Relaxed structures: R32 Ga7Te10(01-12) on I4/mmm CsAuCl3(112)

1 cell of Ga7Te10(01-12) on 2 of CsAuCl3(112), with [01-1-1] along [1-10]; the film is strained by +4.0% and +1.4% in the plane and −0.9% along its normal. The learned potential PET-MAD placed the film on the substrate, for up to three pairs of terminations. DFT then relaxed up to 6 Å on each side of the interface, with the rest of the substrate held and the rest of the film rigid, and the same atoms of each slab alone.

The interface (24 Au, 72 Cl, 24 Cs, 56 Ga and 80 Te atoms), relaxed in r2SCAN+rVV10:
256
Lattice="0 10.3613 0 -14.9512 0 0 0 0 64.8" pbc="T T F"
Cl -12.45 0 6.686
Cl -4.974 0 6.686
Cl -8.609 5.174 6.663
Cl -1.133 5.174 6.663
Au -10.626 0 8.149
Au -3.151 0 8.149
Au -10.394 5.177 8.117
Au -2.919 5.177 8.117
Cl -10.568 2.367 8.153
Cl -3.093 2.367 8.153
Cl -10.569 7.991 8.158
Cl -3.093 7.991 8.158
Cs -14.287 2.608 8.393
Cs -6.811 2.608 8.393
Cs -14.287 7.751 8.388
Cs -6.811 7.751 8.388
Cl -12.173 5.175 9.604
Cl -4.697 5.175 9.604
Cl -8.9 0.001 9.736
Cl -1.424 0.001 9.736
Cl -8.53 5.183 10.345
Cl -1.054 5.183 10.345
Cl -12.7 10.356 10.412
Cl -5.225 10.356 10.412
Au -14.361 0 12.01
Au -6.885 0 12.01
Cs -10.623 2.59 12.01
Cs -3.148 2.59 12.01
Cl -14.361 2.828 12.01
Cl -6.885 2.828 12.01
Au -14.361 5.181 12.01
Au -6.885 5.181 12.01
Cl -14.361 7.533 12.01
Cl -6.885 7.533 12.01
Cs -10.623 7.771 12.01
Cs -3.148 7.771 12.01
Cl -8.552 0 13.612
Cl -1.077 0 13.612
Cl -12.731 5.181 13.706
Cl -5.255 5.181 13.706
Cl -12.401 0 14.049
Cl -4.926 0 14.049
Cl -9.104 5.181 14.142
Cl -1.628 5.181 14.142
Au -10.771 0 15.745
Au -3.295 0 15.745
Cl -10.771 2.353 15.745
Cl -3.295 2.353 15.745
Cs -14.509 2.59 15.745
Cs -7.033 2.59 15.745
Au -10.771 5.181 15.745
Au -3.295 5.181 15.745
Cs -14.509 7.771 15.745
Cs -7.033 7.771 15.745
Cl -10.771 8.009 15.745
Cl -3.295 8.009 15.745
Cl -12.438 5.181 17.347
Cl -4.962 5.181 17.347
Cl -9.14 0 17.441
Cl -1.665 0 17.441
Cl -8.811 5.181 17.783
Cl -1.335 5.181 17.783
Cl -12.989 0 17.877
Cl -5.514 0 17.877
Au -14.656 0 19.479
Au -7.181 0 19.479
Cs -10.918 2.59 19.479
Cs -3.443 2.59 19.479
Cl -14.656 2.828 19.479
Cl -7.181 2.828 19.479
Au -14.656 5.181 19.479
Au -7.181 5.181 19.479
Cl -14.656 7.533 19.479
Cl -7.181 7.533 19.479
Cs -10.918 7.771 19.479
Cs -3.443 7.771 19.479
Cl -8.847 0 21.082
Cl -1.372 0 21.082
Cl -13.026 5.181 21.175
Cl -5.55 5.181 21.175
Cl -12.696 0 21.518
Cl -5.221 0 21.518
Cl -9.399 5.181 21.612
Cl -1.923 5.181 21.612
Cl -3.616 2.39 23.14
Cl -3.557 7.983 23.137
Au -11.043 0 23.17
Au -3.558 0.007 23.16
Cl -11.046 2.378 23.19
Cs -14.764 2.643 23.172
Cs -7.298 2.655 23.215
Cs -7.255 7.744 23.174
Cl -11.061 7.983 23.178
Au -10.997 5.177 23.287
Au -3.542 5.188 23.286
Cs -14.772 7.629 23.264
Cl -1.806 0.031 24.731
Cl -9.311 10.356 24.741
Cl -12.659 5.186 24.895
Cl -5.263 5.241 24.861
Cl -1.468 4.897 25.235
Cl -8.751 5.239 25.562
Cl -5.591 10.067 25.803
Cl -13.044 0.31 25.895
Cs -3.73 2.604 26.605
Cs -3.107 7.557 26.563
Cs -10.974 7.766 26.711
Cs -10.941 2.879 26.765
Cl -14.352 7.536 27.143
Au -7.512 10.359 27.056
Au 0 0.143 27.16
Cl -7.285 2.645 27.429
Au -7.784 4.98 27.824
Au -14.83 5.408 27.764
Cl -7.489 7.538 27.768
Cl -9.56 0.196 28.136
Cl -2.069 0.004 28.181
Cl -0.407 3.195 28.158
Cl -3.617 5.116 29.054
Cl -11.358 5.267 29.589
Te -13.499 0.153 29.874
Ga -7.386 7.549 30.082
Ga -0.123 2.167 30.18
Te -4.937 8.5 30.363
Te -7.484 4.948 30.51
Te -0.891 7.581 30.611
Ga -3.213 6.499 30.765
Te -9.331 9.003 30.835
Te -2.468 1.451 31.149
Ga -10.01 4.804 31.295
Te -10.487 2.238 31.788
Te -14.392 4.056 31.917
Ga -1.383 9.578 32.176
Te -6.268 1.369 32.41
Te -13.644 10.179 32.691
Te -3.761 5 32.842
Ga -5.39 9.337 32.839
Ga -1.789 3.195 33.012
Ga -12.789 2.349 33.192
Ga -9.144 8.12 33.191
Te -11.004 6.24 33.33
Ga -8.559 1.643 33.574
Te -6.74 7.425 34.11
Te -3.063 9.179 34.223
Ga -2.76 6.545 34.75
Te -0.087 6.413 34.756
Te -9.757 10.06 34.932
Te -8.157 3.766 35.161
Te -1.71 2.306 35.419
Ga -10.549 4.963 35.626
Te -12.388 2.978 35.777
Ga -14.842 4.019 36.012
Ga -7.492 9.129 36.009
Te -5.733 0.538 36.615
Te -4.304 5.695 36.637
Ga -7.515 2.269 37.243
Ga -14.799 7.333 37.247
Te -12.356 8.397 37.466
Ga -10.502 6.424 37.615
Te -1.638 9.068 37.83
Te -8.112 7.607 38.09
Te -9.751 1.301 38.373
Ga -2.754 4.904 38.548
Te -0.08 4.968 38.499
Te -3.064 2.285 39.052
Te -6.8 3.937 39.198
Te -13.688 1.409 39.583
Ga -8.503 9.726 39.694
Te -11.08 5.082 39.845
Ga -12.831 9.333 39.926
Ga -9.21 3.207 40.181
Ga -1.713 8.282 40.267
Ga -5.34 2.122 40.509
Te -3.612 6.42 40.586
Ga -1.037 1.754 40.75
Te -6.198 10.05 40.859
Te -14.266 7.534 41.274
Te -10.543 9.192 41.372
Ga -10.251 6.579 41.902
Te -7.575 6.504 41.961
Te -2.275 10.179 42.078
Te -0.681 3.873 42.358
Te -9.186 2.413 42.616
Ga -3.073 5.07 42.824
Te -4.913 3.085 42.974
Ga -7.367 4.127 43.209
Ga -0.017 9.236 43.206
Te -13.208 0.646 43.812
Te -11.78 5.803 43.834
Ga -0.04 2.376 44.441
Ga -7.324 7.44 44.444
Te -4.88 8.505 44.663
Ga -3.026 6.532 44.812
Te -9.113 9.176 45.027
Te -0.636 7.714 45.288
Te -2.275 1.409 45.571
Ga -10.23 5.012 45.745
Te -7.556 5.076 45.696
Te -10.54 2.393 46.249
Te -14.276 4.045 46.395
Te -6.213 1.516 46.78
Ga -1.027 9.833 46.891
Te -3.604 5.189 47.042
Ga -5.356 9.44 47.123
Ga -1.735 3.314 47.378
Ga -9.188 8.39 47.464
Ga -12.816 2.229 47.706
Te -11.088 6.528 47.783
Ga -8.512 1.861 47.947
Te -13.673 10.158 48.056
Te -6.79 7.642 48.471
Te -3.067 9.3 48.569
Ga -2.776 6.686 49.099
Te -0.099 6.612 49.158
Te -9.75 10.286 49.275
Te -8.157 3.981 49.555
Te -1.71 2.521 49.813
Ga -10.549 5.178 50.021
Te -12.388 3.193 50.171
Ga -14.842 4.234 50.407
Ga -7.492 9.344 50.403
Te -5.733 0.753 51.009
Te -4.304 5.91 51.031
Ga -7.515 2.484 51.638
Ga -14.799 7.548 51.642
Te -12.356 8.612 51.86
Ga -10.502 6.639 52.009
Te -1.638 9.283 52.224
Te -8.112 7.822 52.485
Te -9.751 1.516 52.768
Ga -2.701 5.16 52.905
Te -0.046 5.176 52.889
Te -3.028 2.537 53.45
Te -6.785 4.174 53.551
Ga -8.546 9.925 54.113
Te -11.049 5.356 54.247
Ga -12.819 9.325 54.403
Ga -9.243 3.478 54.496
Te -13.621 1.476 54.567
Ga -1.565 8.568 54.732
Ga -5.36 2.266 54.783
Te -3.617 6.731 54.899
Te -6.212 10.235 55.235
Ga -1.163 1.918 55.327
Te -14.266 7.627 55.745
Te -10.526 9.398 55.825
Ga -10.133 6.807 56.404
Ga -2.97 4.788 56.46
Te -2.361 10.313 56.525
Te -7.507 6.918 56.62
Te -0.636 3.974 56.901
Te -9.129 2.732 56.975
Ga -7.27 4.468 57.014
Te -4.939 3.261 57.304
Ga -14.295 10.273 57.294
Te -11.626 5.826 58.139

The strained slab of R32 Ga7Te10(01-12) alone (56 Ga and 80 Te atoms), relaxed in r2SCAN+rVV10:
136
Lattice="0 10.3613 0 -14.9512 0 0 0 0 43.2" pbc="T T F"
Te -13.059 0.569 7.127
Ga -14.627 1.825 8.398
Te -4.938 8.336 8.375
Te -0.607 7.676 8.598
Te -9.233 8.83 8.722
Te -7.485 4.685 8.852
Ga -7.235 7.237 9.023
Te -2.145 1.248 9.182
Ga -2.876 7.193 9.636
Te -10.535 2.091 9.877
Te -14.225 3.879 10.038
Ga -9.656 4.51 10.106
Ga -0.733 9.613 10.293
Te -6.242 1.419 10.486
Te -3.57 4.9 10.741
Ga -5.412 9.374 10.841
Ga -1.628 3.075 11.047
Ga -9.3 8.24 11.211
Ga -12.79 2.086 11.385
Te -11.09 6.24 11.393
Ga -8.537 1.615 11.662
Te -13.591 10.012 11.75
Te -2.946 8.883 11.949
Te -6.838 7.438 12.055
Ga -2.713 6.311 12.847
Te -0.054 6.372 12.836
Te -9.781 10.09 13.039
Te -8.16 3.761 13.249
Te -1.714 2.301 13.507
Ga -10.552 4.958 13.715
Te -12.392 2.973 13.865
Ga -14.846 4.014 14.101
Ga -7.496 9.124 14.097
Te -5.736 0.533 14.703
Te -4.308 5.69 14.725
Ga -7.519 2.264 15.332
Ga -14.803 7.328 15.335
Te -12.359 8.393 15.554
Ga -10.505 6.419 15.703
Te -1.641 9.063 15.918
Te -8.115 7.602 16.179
Te -9.754 1.296 16.462
Ga -2.758 4.899 16.637
Te -0.084 4.964 16.587
Te -3.068 2.281 17.14
Te -6.804 3.933 17.286
Te -13.692 1.404 17.671
Ga -8.506 9.721 17.782
Te -11.083 5.077 17.933
Ga -12.835 9.328 18.014
Ga -9.214 3.202 18.269
Ga -1.716 8.278 18.355
Ga -5.344 2.117 18.597
Te -3.616 6.415 18.674
Ga -1.04 1.749 18.838
Te -6.201 10.045 18.947
Te -14.269 7.529 19.362
Te -10.546 9.187 19.46
Te -7.578 6.5 20.049
Ga -10.255 6.574 19.99
Te -2.278 10.174 20.166
Te -0.684 3.869 20.446
Te -9.189 2.409 20.704
Ga -3.076 5.065 20.912
Te -4.916 3.08 21.062
Ga -7.37 4.122 21.298
Ga -0.02 9.232 21.294
Te -13.212 0.641 21.9
Te -11.783 5.798 21.922
Ga -0.043 2.371 22.529
Ga -7.327 7.435 22.533
Te -4.884 8.5 22.751
Ga -3.03 6.527 22.9
Te -9.117 9.171 23.115
Te -0.64 7.709 23.376
Te -2.278 1.404 23.659
Ga -10.233 5.007 23.834
Te -7.559 5.071 23.784
Te -10.543 2.388 24.338
Te -14.279 4.04 24.483
Te -6.216 1.512 24.868
Ga -1.03 9.828 24.98
Te -3.608 5.185 25.13
Ga -5.359 9.436 25.212
Ga -1.738 3.31 25.466
Ga -9.192 8.385 25.552
Ga -12.819 2.225 25.794
Te -11.091 6.523 25.871
Ga -8.516 1.856 26.035
Te -13.677 10.153 26.144
Te -6.794 7.637 26.559
Te -3.071 9.295 26.657
Te -0.103 6.607 27.246
Ga -2.779 6.681 27.187
Te -9.754 10.282 27.363
Te -8.16 3.976 27.643
Te -1.714 2.516 27.901
Ga -10.552 5.173 28.109
Te -12.392 3.188 28.259
Ga -14.846 4.229 28.495
Ga -7.496 9.339 28.491
Te -5.736 0.748 29.098
Te -4.308 5.905 29.119
Ga -7.519 2.479 29.726
Ga -14.803 7.543 29.73
Te -12.359 8.608 29.948
Ga -10.505 6.634 30.097
Te -1.641 9.278 30.313
Te -8.115 7.817 30.573
Te -9.754 1.511 30.856
Ga -2.704 5.155 30.993
Te -0.049 5.172 30.977
Te -3.032 2.532 31.538
Te -6.788 4.169 31.64
Ga -8.549 9.92 32.201
Te -11.053 5.351 32.335
Ga -12.822 9.32 32.492
Ga -9.247 3.473 32.584
Te -13.624 1.472 32.656
Ga -1.568 8.563 32.82
Ga -5.363 2.261 32.871
Te -3.62 6.726 32.987
Te -6.216 10.23 33.323
Ga -1.167 1.913 33.415
Te -14.27 7.622 33.834
Te -10.529 9.393 33.913
Ga -2.973 4.784 34.548
Ga -10.137 6.802 34.492
Te -2.365 10.308 34.613
Te -7.51 6.914 34.709
Te -0.64 3.97 34.989
Te -9.132 2.727 35.063
Ga -7.274 4.463 35.103
Te -4.942 3.256 35.392
Ga -14.298 10.268 35.383
Te -11.629 5.821 36.227
